Relaxed crystal structures

ZrAsH (P-6m2), relaxed in r2SCAN:
{"group": "P-6m2", "cell": {"a": 3.635, "c": 3.648}, "sites": [["Zr", "1a", 0, 0, 0], ["As", "1d", "1/3", "2/3", 0.5], ["H", "1e", "2/3", "1/3", 0]]}

TaGeH (P-6m2), relaxed in r2SCAN:
{"group": "P-6m2", "cell": {"a": 3.454, "c": 3.543}, "sites": [["Ta", "1a", 0, 0, 0], ["Ge", "1d", "1/3", "2/3", 0.5], ["H", "1e", "2/3", "1/3", 0]]}

NbGeH (P-6m2), relaxed in r2SCAN:
{"group": "P-6m2", "cell": {"a": 3.454, "c": 3.58}, "sites": [["Nb", "1a", 0, 0, 0], ["Ge", "1d", "1/3", "2/3", 0.5], ["H", "1e", "2/3", "1/3", 0]]}

TbHTe (P-6m2), relaxed in r2SCAN:
{"group": "P-6m2", "cell": {"a": 4.013, "c": 4.233}, "sites": [["Tb", "1a", 0, 0, 0], ["H", "1c", "1/3", "2/3", 0], ["Te", "1f", "2/3", "1/3", 0.5]]}
